Relaxed surfaces of TiO2 (P42/mnm)

Miller indices refer to the conventional cell with roughly a = 4.6 Å, c = 3.0 Å. A slab's termination, or an adsorbate's site, needn't be the most stable one. Unless it was free, the lattice is the bulk crystal's, which may come from another functional.

A (110) slab with H2O added as an adsorbate (2 H, 25 O and 12 Ti atoms), relaxed in r2SCAN+U with the first 12 atoms held:
39
Lattice="5.9336 0 0 0 6.5007 0 0 0 23.7387" pbc="T T F"
O 2.957 6.487 6.164
O 5.924 6.496 6.165
O 1.477 2.031 7.218
O 4.443 2.03 7.219
O 1.477 4.441 7.202
O 4.444 4.441 7.202
Ti 1.465 6.485 7.238
Ti 4.431 6.483 7.239
Ti 2.963 3.235 7.498
Ti 5.93 3.237 7.498
O 0 6.481 8.693
O 2.967 6.489 8.692
O 2.965 3.248 9.319
O 5.928 3.247 9.332
Ti 2.965 6.496 10.528
O 1.488 1.292 10.632
O 4.443 1.29 10.639
O 1.486 5.193 10.646
Ti 5.929 6.497 10.597
Ti 1.434 3.247 10.679
Ti 4.494 3.247 10.688
O 4.443 5.195 10.653
O 2.962 3.232 11.892
O 5.93 3.238 11.875
O 0.017 0.017 12.641
O 2.954 6.499 12.616
Ti 2.956 3.247 13.715
Ti 1.494 6.494 13.842
Ti 4.321 0.003 13.998
O 1.488 2.014 14.033
O 4.412 2.009 14.019
O 1.503 4.485 13.985
O 4.406 4.478 14.013
Ti 5.921 3.249 14.247
O 2.942 6.489 15.11
O 5.925 6.479 15.241
H 0.032 5.837 15.959
O 5.916 3.316 16.062
H 0.247 2.535 16.56

A (110) slab with NH3 added as an adsorbate (3 H, 1 N, 24 O and 12 Ti atoms), relaxed in r2SCAN+U with the first 12 atoms held:
40
Lattice="5.9336 0 0 0 6.5007 0 0 0 23.7387" pbc="T T F"
O 2.957 6.487 6.164
O 5.924 6.496 6.165
O 1.477 2.031 7.218
O 4.443 2.03 7.219
O 1.477 4.441 7.202
O 4.444 4.441 7.202
Ti 1.465 6.485 7.238
Ti 4.431 6.483 7.239
Ti 2.963 3.235 7.498
Ti 5.93 3.237 7.498
O 0 6.481 8.693
O 2.967 6.489 8.692
O 0.006 3.249 9.337
O 2.969 3.246 9.332
O 1.475 1.304 10.606
O 4.45 1.306 10.604
Ti 1.478 3.167 10.635
Ti 4.491 3.163 10.639
O 1.486 5.17 10.646
O 4.442 5.17 10.645
Ti 0.02 6.424 10.613
Ti 2.984 6.434 10.596
O 0.006 3.226 11.913
O 2.976 3.202 11.875
O 5.93 0.039 12.572
O 2.956 0.064 12.569
Ti 2.983 3.221 13.689
Ti 0.015 3.291 13.878
O 1.541 4.482 13.943
O 4.422 4.481 13.945
Ti 1.553 0.011 13.982
Ti 4.502 0.011 13.979
O 4.463 2.049 14.065
O 1.512 2.054 14.072
O 0.024 6.44 15.107
O 2.996 6.489 15.098
N 0.007 3.652 16.065
H 0.006 4.677 16.112
H 0.826 3.293 16.539
H 5.122 3.287 16.536

A (110) slab with NH3 added as an adsorbate (3 H, 1 N, 24 O and 12 Ti atoms), relaxed in r2SCAN+U with the first 12 atoms held:
40
Lattice="5.9336 0 0 0 6.5007 0 0 0 23.7387" pbc="T T F"
O 2.957 6.487 6.164
O 5.924 6.496 6.165
O 1.477 2.031 7.218
O 4.443 2.03 7.219
O 1.477 4.441 7.202
O 4.444 4.441 7.202
Ti 1.465 6.485 7.238
Ti 4.431 6.483 7.239
Ti 2.963 3.235 7.498
Ti 5.93 3.237 7.498
O 0 6.481 8.693
O 2.967 6.489 8.692
O 0.004 3.247 9.332
O 2.963 3.252 9.319
Ti 2.973 6.463 10.532
O 1.487 1.294 10.639
O 4.441 1.293 10.627
Ti 0.009 6.481 10.601
Ti 1.443 3.213 10.683
Ti 4.504 3.216 10.675
O 1.486 5.199 10.654
O 4.442 5.194 10.653
O 0.002 3.236 11.873
O 2.972 3.227 11.885
O 2.973 0.013 12.626
O 5.91 0.037 12.642
Ti 2.981 3.239 13.704
Ti 4.436 0.006 13.855
O 4.417 4.492 13.95
Ti 1.6 0.013 14.015
O 1.512 2.015 14.026
O 1.548 4.476 14.035
O 4.446 2.029 14.101
Ti 0.012 3.275 14.236
O 2.986 0.003 15.124
O 0 6.422 15.241
H 5.865 5.652 15.835
N 0.02 3.49 16.141
H 5.282 2.962 16.687
H 0.892 3.543 16.654

A (110) slab with NH3 added as an adsorbate (3 H, 1 N, 24 O and 12 Ti atoms), relaxed in r2SCAN+U with the first 12 atoms held:
40
Lattice="5.9336 0 0 0 6.5007 0 0 0 23.7387" pbc="T T F"
O 2.957 6.487 6.164
O 5.924 6.496 6.165
O 1.477 2.031 7.218
O 4.443 2.03 7.219
O 1.477 4.441 7.202
O 4.444 4.441 7.202
Ti 1.465 6.485 7.238
Ti 4.431 6.483 7.239
Ti 2.963 3.235 7.498
Ti 5.93 3.237 7.498
O 0 6.481 8.693
O 2.967 6.489 8.692
O 2.968 3.269 9.326
O 5.923 3.276 9.338
Ti 2.949 0.043 10.57
Ti 5.916 0.033 10.593
O 1.479 1.32 10.59
O 4.451 1.314 10.599
Ti 1.41 3.283 10.67
Ti 4.491 3.285 10.66
O 1.494 5.199 10.665
O 4.435 5.195 10.684
O 2.951 3.178 11.901
O 5.933 3.237 11.896
O 0.023 0.091 12.585
O 2.943 0.134 12.593
Ti 3.007 3.308 13.67
O 4.335 4.56 13.897
Ti 1.469 6.427 13.884
Ti 4.418 0.116 14.036
O 1.522 4.466 13.966
O 4.455 2.131 14.168
O 1.519 2.038 14.329
Ti 5.834 3.46 14.291
O 2.944 0.012 15.097
O 5.928 6.442 15.077
H 1.582 1.878 15.285
N 5.881 3.542 16.169
H 0.308 4.376 16.618
H 5.278 3.012 16.783

A (110) slab with NH3 added as an adsorbate (3 H, 1 N, 24 O and 12 Ti atoms), relaxed in r2SCAN+U with the first 12 atoms held:
40
Lattice="5.9336 0 0 0 6.5007 0 0 0 23.7387" pbc="T T F"
O 2.957 6.487 6.164
O 5.924 6.496 6.165
O 1.477 2.031 7.218
O 4.443 2.03 7.219
O 1.477 4.441 7.202
O 4.444 4.441 7.202
Ti 1.465 6.485 7.238
Ti 4.431 6.483 7.239
Ti 2.963 3.235 7.498
Ti 5.93 3.237 7.498
O 0 6.481 8.693
O 2.967 6.489 8.692
O 2.963 3.263 9.331
O 5.93 3.264 9.337
Ti 2.961 0.072 10.597
Ti 5.928 0.065 10.612
O 1.478 1.321 10.608
O 4.45 1.321 10.608
Ti 1.456 3.325 10.636
Ti 4.468 3.325 10.636
O 1.487 5.186 10.643
O 4.442 5.186 10.642
O 2.963 3.215 11.873
O 5.93 3.247 11.912
O 0 0.03 12.572
O 2.966 0.046 12.57
Ti 2.964 3.251 13.687
Ti 5.931 3.251 13.875
Ti 1.48 0.006 13.982
Ti 4.43 0.006 13.982
O 1.522 4.475 13.951
O 4.404 4.474 13.952
O 1.488 2.043 14.061
O 4.438 2.042 14.059
O 5.928 6.434 15.105
O 2.961 6.48 15.097
N 5.93 3.606 16.065
H 5.93 4.629 16.124
H 0.815 3.238 16.534
H 5.111 3.239 16.533

A (110) slab (24 O and 12 Ti atoms), relaxed in r2SCAN+U with the first 12 atoms held:
36
Lattice="5.9336 0 0 0 6.5007 0 0 0 23.7387" pbc="T T F"
O 2.957 6.487 6.164
O 5.924 6.496 6.165
O 1.477 2.031 7.218
O 4.443 2.03 7.219
O 1.477 4.441 7.202
O 4.444 4.441 7.202
Ti 1.465 6.485 7.238
Ti 4.431 6.483 7.239
Ti 2.963 3.235 7.498
Ti 5.93 3.237 7.498
O 0 6.481 8.693
O 2.967 6.489 8.692
O 2.963 3.255 9.338
O 5.93 3.255 9.338
Ti 2.963 0.079 10.623
Ti 5.93 0.078 10.622
O 1.481 1.329 10.621
O 4.449 1.329 10.621
Ti 1.48 3.339 10.62
Ti 4.446 3.339 10.62
O 1.483 5.179 10.622
O 4.448 5.179 10.622
O 2.964 3.255 11.902
O 5.93 3.255 11.902
O -0.001 6.485 12.552
O 2.966 6.487 12.551
Ti 2.964 3.239 13.742
Ti 5.931 3.238 13.742
O 1.48 2.032 14.023
O 4.447 2.032 14.022
O 1.48 4.443 14.037
O 4.447 4.443 14.037
Ti 1.477 6.487 14.007
Ti 4.444 6.487 14.007
O 2.963 6.492 15.08
O 5.93 6.492 15.08
